Relaxed structures from a DFT study of aniline adsorbed on bare monoclinic HfO2(-111)

They can include metastable forms and reference structures, such as a clean host or a free molecule. Learned potentials proposed many of the starting structures, and made any amorphous part.

A slab (C6H7Hf36NO72), relaxed in r2SCAN+rVV10 with the first 36 atoms held:
122
Lattice="11.8704 0 0 -4.9449 11.0328 0 0 0 30" pbc="T T F"
O 7.925 3.174 5
O 2.319 6.852 5
O -3.286 10.529 5
O 10.59 0.415 5.448
O 4.985 4.093 5.448
O -0.62 7.771 5.448
O 4.385 0.5 5.553
O -1.22 4.177 5.553
O 5.045 7.855 5.553
O 8.164 0.628 5.949
Hf 9.442 2.306 5.904
O 2.559 4.306 5.949
Hf 3.837 5.984 5.904
O -3.046 7.983 5.949
Hf -1.768 9.662 5.904
O 1.771 1.988 6.135
O 8.036 5.665 6.135
O 2.431 9.343 6.135
Hf 3.791 2.556 6.16
Hf -1.815 6.234 6.16
Hf 4.451 9.911 6.16
Hf 6.25 0.095 6.445
Hf 0.579 0.316 6.425
Hf 0.645 3.773 6.445
Hf 6.844 3.994 6.425
Hf 6.91 7.45 6.445
Hf 1.239 7.671 6.425
O 5.826 2.099 6.943
O 0.221 5.776 6.943
O 6.486 9.454 6.943
O -0.571 2.208 7.154
O 5.695 5.886 7.154
O 0.089 9.564 7.154
O 8.513 3.061 7.492
O 2.908 6.738 7.492
O -2.697 10.416 7.492
O 3.734 2.901 8.13
O -1.867 6.569 8.131
O 4.402 10.259 8.128
O 6.635 0.18 8.497
O 1.036 3.86 8.499
O 7.299 7.538 8.495
O 0.228 0.267 8.734
O 6.492 3.944 8.733
O 0.885 7.615 8.734
Hf 5.477 2.033 9.046
Hf -0.113 5.696 9.032
Hf 6.146 9.38 9.029
O 4.213 0.427 9.192
O -1.391 4.109 9.193
O 4.868 7.79 9.171
Hf -0.281 2.247 9.278
Hf 5.975 5.919 9.27
Hf 0.375 9.596 9.267
Hf 8.541 3.534 9.498
Hf 2.934 7.221 9.496
Hf -2.671 10.898 9.498
O 9.654 1.671 9.588
O 4.043 5.356 9.596
O -1.57 9.027 9.573
Hf 8.37 0.08 9.737
Hf -2.836 7.439 9.734
Hf 2.783 3.747 9.763
O 8.025 5.516 10.044
O 2.422 9.198 10.035
O 1.759 1.842 10.055
O 7.237 1.919 10.266
O 1.618 5.593 10.286
O -3.992 9.277 10.277
O 4.492 2.865 10.642
O -1.089 6.56 10.645
O 5.17 10.224 10.645
O -0.24 2.754 11.288
O 6.026 6.476 11.263
O 0.393 10.054 11.277
O 8.848 3.583 11.626
O 3.217 7.27 11.614
O -2.384 10.927 11.616
O 8.018 0.006 11.826
O -3.18 7.366 11.824
O 2.448 3.688 11.873
Hf 7.607 2.013 12.321
Hf 7.68 5.462 12.295
Hf 1.995 5.7 12.333
Hf 2.066 9.152 12.345
Hf -3.606 9.364 12.326
Hf 1.415 1.793 12.355
O 6.467 3.81 12.409
O 0.218 0.121 12.611
Hf -1.145 6.91 12.611
O 0.875 7.482 12.643
Hf 5.124 10.591 12.606
Hf 4.47 3.223 12.682
O 5.683 1.469 12.756
Hf 5.062 7.172 12.847
Hf -0.54 10.835 12.847
Hf -1.191 3.476 12.877
O 0.087 5.165 12.866
O 6.37 8.833 12.893
O 9.512 1.581 13.155
O -1.747 8.961 13.229
O -2.35 5.388 13.322
O 3.835 5.352 13.257
O 3.925 9.053 13.331
O 3.262 1.656 13.36
O 0.326 2.597 13.79
O 6.537 6.2 13.769
O 0.979 9.977 13.778
H 5.511 4.609 14.801
N 5.373 3.598 14.912
C 6.605 2.998 15.343
H 7.693 4.849 15.308
H 5.803 1 15.448
C 7.749 3.784 15.503
C 6.673 1.627 15.596
H 4.634 3.438 15.591
C 8.936 3.2 15.936
C 7.863 1.056 16.034
H 9.813 3.826 16.074
C 8.997 1.84 16.212
H 2.949 11.021 16.212
H 9.929 1.393 16.536

A slab (C6H7Hf36NO72), relaxed in r2SCAN+rVV10 with the first 36 atoms held:
122
Lattice="11.8704 0 0 -4.9449 11.0328 0 0 0 30" pbc="T T F"
O 7.925 3.174 5
O 2.319 6.852 5
O -3.286 10.529 5
O 10.59 0.415 5.448
O 4.985 4.093 5.448
O -0.62 7.771 5.448
O 4.385 0.5 5.553
O -1.22 4.177 5.553
O 5.045 7.855 5.553
O 8.164 0.628 5.949
Hf 9.442 2.306 5.904
O 2.559 4.306 5.949
Hf 3.837 5.984 5.904
O -3.046 7.983 5.949
Hf -1.768 9.662 5.904
O 1.771 1.988 6.135
O 8.036 5.665 6.135
O 2.431 9.343 6.135
Hf 3.791 2.556 6.16
Hf -1.815 6.234 6.16
Hf 4.451 9.911 6.16
Hf 6.25 0.095 6.445
Hf 0.579 0.316 6.425
Hf 0.645 3.773 6.445
Hf 6.844 3.994 6.425
Hf 6.91 7.45 6.445
Hf 1.239 7.671 6.425
O 5.826 2.099 6.943
O 0.221 5.776 6.943
O 6.486 9.454 6.943
O -0.571 2.208 7.154
O 5.695 5.886 7.154
O 0.089 9.564 7.154
O 8.513 3.061 7.492
O 2.908 6.738 7.492
O -2.697 10.416 7.492
O 3.735 2.883 8.133
O -1.868 6.58 8.131
O 4.393 10.249 8.127
O 6.634 0.181 8.495
O 1.034 3.853 8.497
O 7.295 7.531 8.497
O 0.226 0.266 8.73
O 6.493 3.94 8.733
O 0.889 7.617 8.734
Hf 5.484 2.017 9.033
Hf -0.122 5.703 9.03
Hf 6.151 9.381 9.044
O 4.213 0.428 9.213
O -1.392 4.111 9.184
O 4.88 7.781 9.216
Hf -0.288 2.238 9.27
Hf 5.98 5.914 9.272
Hf 0.379 9.594 9.268
Hf 8.54 3.546 9.493
Hf 2.936 7.21 9.497
Hf -2.679 10.873 9.509
O 9.642 1.683 9.58
O 4.031 5.34 9.556
O -1.556 9.023 9.579
Hf 8.378 0.079 9.742
Hf 2.768 3.752 9.74
Hf -2.846 7.447 9.751
O 8.033 5.526 10.045
O 2.428 9.19 10.046
O 1.762 1.824 10.056
O 7.221 1.921 10.278
O 1.613 5.588 10.28
O -3.983 9.275 10.269
O -1.091 6.557 10.644
O 5.158 10.259 10.624
O 4.523 2.888 10.65
O -0.25 2.753 11.274
O 5.982 6.317 11.289
O 0.42 10.081 11.276
O 8.818 3.59 11.613
O 3.226 7.225 11.611
O -2.384 10.902 11.651
O 8.04 0.008 11.845
O 2.431 3.67 11.832
O -3.177 7.369 11.848
Hf 1.41 1.774 12.319
Hf 7.609 2.019 12.324
Hf 7.681 5.462 12.341
Hf 2.01 5.67 12.331
Hf 2.081 9.129 12.338
Hf -3.603 9.36 12.409
O 0.189 0.124 12.545
Hf 4.463 3.217 12.621
Hf -1.124 6.898 12.608
O 0.894 7.461 12.628
O 6.304 8.801 12.642
Hf 5.11 10.565 12.619
O 6.488 3.792 12.682
O 5.696 1.475 12.839
Hf -1.192 3.474 12.862
O 0.106 5.146 12.867
Hf 5.071 7.149 12.853
Hf -0.506 10.82 12.855
O 9.457 1.65 13.227
O 3.862 5.263 13.245
O -1.654 8.921 13.218
O 3.26 1.674 13.339
O -2.33 5.363 13.336
O 3.918 9.009 13.31
O 0.312 2.559 13.775
O 6.62 6.318 13.776
O 1.01 9.957 13.776
N -3.847 9.572 14.835
H 11.417 0.725 14.985
H -3.308 10.4 15.077
H -3.334 8.769 15.187
C 6.711 9.645 15.4
C 6.005 10.85 15.364
H 9.109 0.794 15.842
H 6.666 7.561 15.917
C 6.124 8.499 15.93
C 4.705 10.89 15.877
C 4.829 8.561 16.429
C 4.113 9.752 16.404
H 4.377 7.663 16.836
H 3.095 9.788 16.771

A slab (C6H7Hf36NO72), relaxed in r2SCAN+rVV10 with the first 36 atoms held:
122
Lattice="11.8704 0 0 -4.9449 11.0328 0 0 0 30" pbc="T T F"
O 7.925 3.174 5
O 2.319 6.852 5
O -3.286 10.529 5
O 10.59 0.415 5.448
O 4.985 4.093 5.448
O -0.62 7.771 5.448
O 4.385 0.5 5.553
O -1.22 4.177 5.553
O 5.045 7.855 5.553
O 8.164 0.628 5.949
Hf 9.442 2.306 5.904
O 2.559 4.306 5.949
Hf 3.837 5.984 5.904
O -3.046 7.983 5.949
Hf -1.768 9.662 5.904
O 1.771 1.988 6.135
O 8.036 5.665 6.135
O 2.431 9.343 6.135
Hf 3.791 2.556 6.16
Hf -1.815 6.234 6.16
Hf 4.451 9.911 6.16
Hf 6.25 0.095 6.445
Hf 0.579 0.316 6.425
Hf 0.645 3.773 6.445
Hf 6.844 3.994 6.425
Hf 6.91 7.45 6.445
Hf 1.239 7.671 6.425
O 5.826 2.099 6.943
O 0.221 5.776 6.943
O 6.486 9.454 6.943
O -0.571 2.208 7.154
O 5.695 5.886 7.154
O 0.089 9.564 7.154
O 8.513 3.061 7.492
O 2.908 6.738 7.492
O -2.697 10.416 7.492
O 3.734 2.901 8.13
O -1.867 6.568 8.131
O 4.401 10.258 8.129
O 6.635 0.18 8.497
O 1.036 3.859 8.499
O 7.299 7.537 8.495
O 0.228 0.266 8.734
O 6.492 3.944 8.733
O 0.885 7.615 8.734
Hf 5.477 2.032 9.046
Hf -0.114 5.696 9.032
Hf 6.146 9.379 9.029
O 4.213 0.426 9.193
O -1.391 4.108 9.193
O 4.868 7.79 9.171
Hf -0.281 2.246 9.278
Hf 5.975 5.919 9.27
Hf 0.375 9.595 9.267
Hf 8.541 3.534 9.498
Hf 2.933 7.22 9.496
Hf -2.672 10.898 9.498
O 9.653 1.67 9.587
O 4.043 5.356 9.596
O -1.571 9.026 9.573
Hf 8.37 0.079 9.737
Hf -2.836 7.438 9.734
Hf 2.783 3.747 9.763
O 8.025 5.515 10.044
O 2.422 9.197 10.035
O 1.759 1.841 10.055
O 7.236 1.918 10.266
O 1.617 5.593 10.286
O -3.993 9.277 10.277
O 4.492 2.864 10.642
O -1.09 6.559 10.645
O 5.17 10.224 10.646
O -0.241 2.753 11.288
O 6.025 6.474 11.264
O 0.392 10.052 11.277
O 8.848 3.582 11.626
O 3.216 7.269 11.614
O -2.384 10.926 11.616
O 8.017 0.004 11.826
O -3.18 7.365 11.825
O 2.447 3.687 11.873
Hf 7.605 2.012 12.321
Hf 7.68 5.46 12.295
Hf 1.994 5.699 12.333
Hf 2.065 9.151 12.345
Hf -3.606 9.363 12.326
Hf 1.414 1.791 12.355
O 6.466 3.809 12.41
O 0.217 0.12 12.611
Hf -1.146 6.909 12.611
O 0.874 7.48 12.643
Hf 5.123 10.59 12.607
Hf 4.469 3.222 12.681
O 5.682 1.468 12.754
Hf 5.062 7.17 12.848
Hf -0.541 10.833 12.847
Hf -1.191 3.475 12.877
O 0.086 5.163 12.866
O 6.37 8.832 12.894
O 9.511 1.579 13.155
O -1.748 8.96 13.229
O -2.35 5.386 13.323
O 3.834 5.351 13.257
O 3.924 9.051 13.331
O 3.261 1.655 13.36
O 0.325 2.595 13.789
O 6.538 6.199 13.77
O 0.978 9.975 13.778
H 5.511 4.604 14.804
N 5.365 3.595 14.912
C 6.59 2.981 15.346
H 7.701 4.82 15.303
H 5.763 0.995 15.461
C 7.743 3.755 15.501
C 6.641 1.611 15.604
H 4.622 3.439 15.588
C 8.924 3.158 15.935
C 7.825 1.027 16.042
H 9.809 3.773 16.069
C 8.969 1.798 16.214
H 2.897 10.992 16.222
H 9.896 1.341 16.539

A slab (C6H7Hf36NO72), relaxed in r2SCAN+rVV10 with the first 36 atoms held:
122
Lattice="11.8704 0 0 -4.9449 11.0328 0 0 0 30" pbc="T T F"
O 7.925 3.174 5
O 2.319 6.852 5
O -3.286 10.529 5
O 10.59 0.415 5.448
O 4.985 4.093 5.448
O -0.62 7.771 5.448
O 4.385 0.5 5.553
O -1.22 4.177 5.553
O 5.045 7.855 5.553
O 8.164 0.628 5.949
Hf 9.442 2.306 5.904
O 2.559 4.306 5.949
Hf 3.837 5.984 5.904
O -3.046 7.983 5.949
Hf -1.768 9.662 5.904
O 1.771 1.988 6.135
O 8.036 5.665 6.135
O 2.431 9.343 6.135
Hf 3.791 2.556 6.16
Hf -1.815 6.234 6.16
Hf 4.451 9.911 6.16
Hf 6.25 0.095 6.445
Hf 0.579 0.316 6.425
Hf 0.645 3.773 6.445
Hf 6.844 3.994 6.425
Hf 6.91 7.45 6.445
Hf 1.239 7.671 6.425
O 5.826 2.099 6.943
O 0.221 5.776 6.943
O 6.486 9.454 6.943
O -0.571 2.208 7.154
O 5.695 5.886 7.154
O 0.089 9.564 7.154
O 8.513 3.061 7.492
O 2.908 6.738 7.492
O -2.697 10.416 7.492
O 3.741 2.904 8.13
O -1.87 6.578 8.129
O 4.397 10.247 8.132
O 6.639 0.181 8.496
O 1.032 3.86 8.498
O 7.299 7.536 8.497
O 0.224 0.262 8.735
O 6.494 3.942 8.735
O 0.887 7.62 8.733
Hf 5.486 2.024 9.03
Hf -0.125 5.709 9.047
Hf 6.148 9.374 9.032
O 4.21 0.435 9.173
O -1.392 4.104 9.19
O 4.872 7.786 9.193
Hf -0.286 2.243 9.27
Hf 5.985 5.921 9.271
Hf 0.37 9.597 9.27
Hf 8.541 3.539 9.5
Hf 2.933 7.209 9.501
Hf -2.672 10.901 9.493
O 9.641 1.668 9.578
O 4.048 5.348 9.586
O -1.563 9.035 9.593
Hf 8.373 0.079 9.738
Hf 2.764 3.76 9.741
Hf -2.821 7.426 9.757
O 1.761 1.847 10.033
O 2.418 9.191 10.048
O 8.029 5.515 10.051
O 7.219 1.918 10.28
O 1.627 5.595 10.278
O -3.988 9.273 10.277
O 4.511 2.869 10.647
O -1.109 6.547 10.637
O 5.171 10.231 10.649
O -0.264 2.712 11.278
O 6.032 6.432 11.274
O 0.416 10.141 11.27
O 8.831 3.569 11.62
O 3.235 7.252 11.628
O -2.392 10.954 11.606
O 8.029 0.003 11.833
O 2.421 3.686 11.835
O -3.162 7.369 11.863
Hf 1.408 1.795 12.339
Hf 7.609 2.005 12.33
Hf 7.683 5.463 12.345
Hf 2.001 5.687 12.344
Hf 2.068 9.134 12.307
Hf -3.618 9.386 12.32
O 0.861 7.479 12.459
O 0.205 0.127 12.627
Hf 4.469 3.229 12.61
O 6.486 3.794 12.611
Hf 5.112 10.582 12.617
Hf -1.155 6.907 12.675
O 0.075 5.149 12.775
O 5.714 1.472 12.895
Hf -1.188 3.482 12.863
Hf 5.086 7.155 12.855
O 6.349 8.844 12.863
Hf -0.548 10.844 12.852
O 9.464 1.598 13.235
O 3.923 5.264 13.172
O -1.789 9.047 13.242
O 3.268 1.691 13.328
O 3.907 9.043 13.334
O -2.351 5.342 13.354
O 0.325 2.603 13.772
O 6.594 6.275 13.777
O 0.921 9.858 13.781
H 0.042 8.248 14.751
N -0.452 7.362 14.921
H 2.211 7.36 15.043
C 1.753 6.444 15.411
C 0.364 6.36 15.505
H -1.29 7.546 15.462
H 3.618 5.467 15.823
C 2.54 5.397 15.895
H -1.311 5.18 16.138
C -0.229 5.24 16.085
C 1.949 4.272 16.452
C 0.563 4.204 16.55
H 2.561 3.453 16.805
H 0.095 3.324 16.972
